Relaxed structures from a DFT study of acetone adsorbed on bare Co(0001)

They can include metastable forms and reference structures, such as a clean host or a free molecule. Learned potentials proposed many of the starting structures, and made any amorphous part.

A slab (C3Co64H6O, net moment 115.2 μB), relaxed in r2SCAN+rVV10 with the first 32 atoms held:
74
Lattice="9.8533 0 0 -4.9267 8.5332 0 0 0 27" pbc="T T F"
Co 0 1.422 5
Co 2.463 1.422 5
Co 4.927 1.422 5
Co 7.39 1.422 5
Co -1.232 3.555 5
Co 1.232 3.555 5
Co 3.695 3.555 5
Co 6.158 3.555 5
Co -2.463 5.689 5
Co 0 5.689 5
Co 2.463 5.689 5
Co 4.927 5.689 5
Co -3.695 7.822 5
Co -1.232 7.822 5
Co 1.232 7.822 5
Co 3.695 7.822 5
Co 1.232 0.711 7.001
Co 3.695 0.711 7.001
Co 6.158 0.711 7.001
Co 8.622 0.711 7.001
Co 0 2.844 7.001
Co 2.463 2.844 7.001
Co 4.927 2.844 7.001
Co 7.39 2.844 7.001
Co -1.232 4.978 7.001
Co 1.232 4.978 7.001
Co 3.695 4.978 7.001
Co 6.158 4.978 7.001
Co -2.463 7.111 7.001
Co 0 7.111 7.001
Co 2.463 7.111 7.001
Co 4.927 7.111 7.001
Co 4.887 1.449 9.049
Co 7.352 1.45 9.049
Co 3.658 3.581 9.05
Co 1.192 7.85 9.048
Co -0.022 1.437 9.079
Co 2.41 1.438 9.082
Co -1.271 3.582 9.05
Co 1.193 3.589 9.055
Co 6.12 3.583 9.056
Co -2.503 5.725 9.07
Co -0.038 5.714 9.055
Co 2.423 5.715 9.054
Co 4.891 5.724 9.069
Co -3.732 7.846 9.116
Co -1.28 7.845 9.067
Co 3.666 7.845 9.065
Co 3.694 0.747 10.97
Co 6.125 0.727 10.977
Co 8.558 0.746 10.968
Co -0.028 2.874 10.973
Co 2.427 2.876 10.975
Co 4.887 2.872 10.98
Co 7.364 2.871 10.98
Co -1.259 4.996 10.977
Co 1.2 5.005 10.985
Co 3.659 4.998 10.978
Co 6.126 4.963 10.975
Co -0.025 7.13 10.97
Co 2.424 7.13 10.97
Co 1.198 0.799 11.139
Co -2.447 7.109 11.064
Co 4.847 7.111 11.062
O -3.722 7.772 12.479
C 1.21 0.45 13.124
H 3.369 0.436 13.319
H 8.91 0.433 13.346
C -0.049 0.761 13.885
C 2.478 0.755 13.872
H -0.127 1.831 14.08
H 2.557 1.823 14.08
H -0.028 0.234 14.849
H 2.472 0.214 14.829

A slab (C3Co64H6O, net moment 115.3 μB), relaxed in r2SCAN+rVV10 with the first 32 atoms held:
74
Lattice="9.8533 0 0 -4.9267 8.5332 0 0 0 27" pbc="T T F"
Co 0 1.422 5
Co 2.463 1.422 5
Co 4.927 1.422 5
Co 7.39 1.422 5
Co -1.232 3.555 5
Co 1.232 3.555 5
Co 3.695 3.555 5
Co 6.158 3.555 5
Co -2.463 5.689 5
Co 0 5.689 5
Co 2.463 5.689 5
Co 4.927 5.689 5
Co -3.695 7.822 5
Co -1.232 7.822 5
Co 1.232 7.822 5
Co 3.695 7.822 5
Co 1.232 0.711 7.001
Co 3.695 0.711 7.001
Co 6.158 0.711 7.001
Co 8.622 0.711 7.001
Co 0 2.844 7.001
Co 2.463 2.844 7.001
Co 4.927 2.844 7.001
Co 7.39 2.844 7.001
Co -1.232 4.978 7.001
Co 1.232 4.978 7.001
Co 3.695 4.978 7.001
Co 6.158 4.978 7.001
Co -2.463 7.111 7.001
Co 0 7.111 7.001
Co 2.463 7.111 7.001
Co 4.927 7.111 7.001
Co -1.274 3.579 9.046
Co 1.194 3.577 9.045
Co -2.506 5.711 9.049
Co 2.427 5.71 9.047
Co -1.274 7.849 9.047
Co 1.195 7.848 9.047
Co -0.039 1.446 9.102
Co 2.416 1.441 9.052
Co 4.887 1.449 9.055
Co 7.362 1.44 9.051
Co 3.66 3.577 9.053
Co 6.114 3.577 9.054
Co -0.04 5.713 9.06
Co 4.888 5.735 9.073
Co -3.741 7.851 9.112
Co 3.661 7.851 9.111
Co 3.656 0.736 10.972
Co 6.131 0.736 10.971
Co -0.034 2.91 10.967
Co 2.426 2.858 10.976
Co 4.893 2.858 10.988
Co 7.361 2.856 10.972
Co -1.266 4.992 10.978
Co 1.201 4.991 10.977
Co 3.661 4.988 10.976
Co 6.126 4.988 10.975
Co -2.45 7.106 10.971
Co -0.033 7.135 10.978
Co 2.384 7.106 10.97
Co 1.221 0.733 11.077
Co 8.569 0.731 11.077
Co 4.893 7.055 11.159
O 9.818 0.038 12.507
C 4.891 7.36 13.151
H 2.734 7.37 13.34
H -2.807 7.378 13.357
C -3.698 7.046 13.9
C 3.623 7.046 13.893
H 3.544 5.976 14.09
H 6.236 5.975 14.087
H -3.712 7.566 14.868
H 3.627 7.576 14.856

A slab (C3Co64H6O, net moment 115.4 μB), relaxed in r2SCAN+rVV10 with the first 32 atoms held:
74
Lattice="9.8533 0 0 -4.9267 8.5332 0 0 0 27" pbc="T T F"
Co 0 1.422 5
Co 2.463 1.422 5
Co 4.927 1.422 5
Co 7.39 1.422 5
Co -1.232 3.555 5
Co 1.232 3.555 5
Co 3.695 3.555 5
Co 6.158 3.555 5
Co -2.463 5.689 5
Co 0 5.689 5
Co 2.463 5.689 5
Co 4.927 5.689 5
Co -3.695 7.822 5
Co -1.232 7.822 5
Co 1.232 7.822 5
Co 3.695 7.822 5
Co 1.232 0.711 7.001
Co 3.695 0.711 7.001
Co 6.158 0.711 7.001
Co 8.622 0.711 7.001
Co 0 2.844 7.001
Co 2.463 2.844 7.001
Co 4.927 2.844 7.001
Co 7.39 2.844 7.001
Co -1.232 4.978 7.001
Co 1.232 4.978 7.001
Co 3.695 4.978 7.001
Co 6.158 4.978 7.001
Co -2.463 7.111 7.001
Co 0 7.111 7.001
Co 2.463 7.111 7.001
Co 4.927 7.111 7.001
Co -2.508 5.711 9.049
Co 3.654 7.843 9.05
Co -0.034 1.45 9.117
Co 2.411 1.437 9.077
Co 4.882 1.448 9.054
Co 7.347 1.447 9.05
Co -1.265 3.571 9.069
Co 1.177 3.575 9.076
Co 3.653 3.578 9.055
Co 6.115 3.582 9.061
Co -0.042 5.715 9.058
Co 2.422 5.71 9.054
Co 4.887 5.71 9.061
Co -1.272 7.845 9.059
Co 1.186 7.844 9.062
Co -3.74 7.856 9.07
Co 3.666 0.728 10.982
Co 6.116 0.729 10.983
Co 8.53 0.698 10.971
Co 2.462 2.885 10.967
Co 4.894 2.86 10.99
Co 7.339 2.87 10.978
Co -1.27 4.993 10.976
Co 1.197 5.006 10.983
Co 3.657 5.003 10.991
Co 6.132 5.004 10.993
Co -2.505 7.131 10.977
Co -0.041 7.127 10.991
Co 2.424 7.126 10.984
Co 4.888 7.115 10.981
Co 1.228 0.708 11.105
Co -0.041 2.903 11.102
O 0.353 1.667 12.659
C 0.041 1.483 13.867
H 8.032 2.43 14.09
H 4.831 7.932 14.082
H 1.527 0.026 14.253
H -0.453 3.501 14.275
C 0.484 0.229 14.514
C -0.813 2.498 14.524
H 0.345 0.241 15.592
H -0.874 2.361 15.6

The free adsorbate (C3H6O), relaxed in r2SCAN+rVV10:
10
C3H6O
C 1.282 0.095 0.111
C -0.003 -0.421 -0.489
C -1.28 0.107 0.119
O -0.01 -1.214 -1.401
H 1.342 1.179 -0.019
H 1.299 -0.09 1.187
H 2.136 -0.38 -0.364
H -1.347 -0.21 1.163
H -2.14 -0.264 -0.431
H -1.278 1.199 0.125

A slab (C3Co64H6O, net moment 103.6 μB), relaxed in rev-vdW-DF2 with the first 32 atoms held:
74
Lattice="9.8918 0 0 -4.9459 8.5665 0 0 0 27.1053" pbc="T T F"
Co 0 1.428 5.019
Co 2.473 1.428 5.019
Co 4.946 1.428 5.019
Co 7.419 1.428 5.019
Co -1.237 3.569 5.019
Co 1.237 3.569 5.019
Co 3.709 3.569 5.019
Co 6.182 3.569 5.019
Co -2.473 5.711 5.019
Co 0 5.711 5.019
Co 2.473 5.711 5.019
Co 4.946 5.711 5.019
Co -3.709 7.853 5.019
Co -1.237 7.853 5.019
Co 1.237 7.853 5.019
Co 3.709 7.853 5.019
Co 1.237 0.714 7.028
Co 3.709 0.714 7.028
Co 6.182 0.714 7.028
Co 8.656 0.714 7.028
Co 0 2.855 7.028
Co 2.473 2.855 7.028
Co 4.946 2.855 7.028
Co 7.419 2.855 7.028
Co -1.237 4.997 7.028
Co 1.237 4.997 7.028
Co 3.709 4.997 7.028
Co 6.182 4.997 7.028
Co -2.473 7.139 7.028
Co 0 7.139 7.028
Co 2.473 7.139 7.028
Co 4.946 7.139 7.028
Co 0.025 1.415 9.082
Co 2.465 1.415 9.083
Co 4.957 1.425 9.057
Co 7.427 1.425 9.059
Co -1.229 3.566 9.063
Co 1.246 3.57 9.062
Co 3.719 3.566 9.061
Co 6.191 3.564 9.061
Co -2.463 5.714 9.076
Co 0.01 5.707 9.063
Co 2.482 5.707 9.063
Co 4.956 5.716 9.077
Co -1.235 7.842 9.072
Co 1.246 7.85 9.059
Co 3.728 7.844 9.074
Co -3.7 7.851 9.09
Co 3.751 0.733 10.987
Co 6.189 0.709 11.004
Co 8.628 0.734 10.989
Co 0.008 2.867 10.997
Co 2.479 2.865 10.998
Co 4.949 2.857 11.004
Co 7.428 2.856 11.006
Co -1.222 4.992 11.008
Co 1.245 4.998 11.012
Co 3.711 4.992 11.008
Co 6.19 4.954 10.997
Co 0.017 7.132 11.002
Co 2.471 7.133 11.001
Co 1.242 0.771 11.146
Co -2.413 7.112 11.068
Co 4.901 7.115 11.068
O -3.7 7.773 12.481
C 1.254 0.431 13.126
H 3.424 0.412 13.318
H 8.98 0.428 13.339
C -0.008 0.741 13.891
C 2.527 0.732 13.878
H -0.08 1.817 14.103
H 2.609 1.808 14.088
H 2.524 0.187 14.842
H 0.001 0.196 14.855

A slab (C3Co64H6O, net moment 105.6 μB), relaxed in vdW-DF2 with the first 32 atoms held:
74
Lattice="10.2031 0 0 -5.1016 8.8362 0 0 0 27.9585" pbc="T T F"
Co 0 1.472 5.178
Co 2.55 1.472 5.178
Co 5.102 1.472 5.178
Co 7.652 1.472 5.178
Co -1.276 3.681 5.178
Co 1.276 3.681 5.178
Co 3.826 3.681 5.178
Co 6.377 3.681 5.178
Co -2.55 5.891 5.178
Co 0 5.891 5.178
Co 2.55 5.891 5.178
Co 5.102 5.891 5.178
Co -3.826 8.1 5.178
Co -1.276 8.1 5.178
Co 1.276 8.1 5.178
Co 3.826 8.1 5.178
Co 1.276 0.736 7.249
Co 3.826 0.736 7.249
Co 6.377 0.736 7.249
Co 8.928 0.736 7.249
Co 0 2.945 7.249
Co 2.55 2.945 7.249
Co 5.102 2.945 7.249
Co 7.652 2.945 7.249
Co -1.276 5.155 7.249
Co 1.276 5.155 7.249
Co 3.826 5.155 7.249
Co 6.377 5.155 7.249
Co -2.55 7.363 7.249
Co 0 7.363 7.249
Co 2.55 7.363 7.249
Co 5.102 7.363 7.249
Co 5.117 1.47 9.338
Co 7.661 1.47 9.34
Co -1.266 3.677 9.348
Co 1.287 3.681 9.349
Co 3.839 3.677 9.345
Co 6.388 3.675 9.348
Co 2.562 5.885 9.35
Co 1.287 8.096 9.343
Co 0.033 1.455 9.378
Co 2.539 1.454 9.378
Co -2.539 5.896 9.37
Co 0.012 5.885 9.35
Co 5.115 5.898 9.37
Co -3.813 8.102 9.403
Co -1.274 8.086 9.361
Co 3.85 8.088 9.362
Co 6.385 0.728 11.345
Co 3.88 0.757 11.318
Co 8.892 0.759 11.321
Co 5.103 2.945 11.347
Co 7.667 2.944 11.35
Co 0.011 2.957 11.343
Co 2.558 2.955 11.342
Co 6.387 5.098 11.341
Co 0.021 7.355 11.343
Co 2.548 7.356 11.342
Co -1.257 5.144 11.353
Co 3.828 5.145 11.351
Co 1.285 5.153 11.356
Co -2.468 7.324 11.427
Co 5.038 7.327 11.424
Co 1.281 0.825 11.563
O -3.817 7.996 12.895
C 1.287 0.348 13.604
H 3.461 0.377 13.82
H 9.318 0.371 13.832
C 0.015 0.636 14.389
C 2.563 0.635 14.384
H -0.037 1.692 14.659
H 2.613 1.689 14.662
H 0.024 0.044 15.316
H 2.561 0.036 15.306

The free adsorbate (C3H6O), relaxed in rev-vdW-DF2:
10
C3H6O
C 1.267 0.253 -0.102
C 0.06 -0.614 0.187
C -1.295 0.04 0.014
O 0.172 -1.775 0.538
H 1.222 0.638 -1.132
H 1.27 1.132 0.562
H 2.188 -0.322 0.041
H -1.37 0.938 0.647
H -2.092 -0.666 0.272
H -1.421 0.378 -1.026

The free adsorbate (C3H6O), relaxed in vdW-DF2:
10
C3H6O
C 1.278 0.259 -0.098
C 0.06 -0.617 0.186
C -1.306 0.041 0.01
O 0.172 -1.783 0.532
H 1.227 0.662 -1.113
H 1.289 1.115 0.582
H 2.192 -0.318 0.025
H -1.373 0.95 0.614
H -2.096 -0.651 0.295
H -1.442 0.343 -1.032
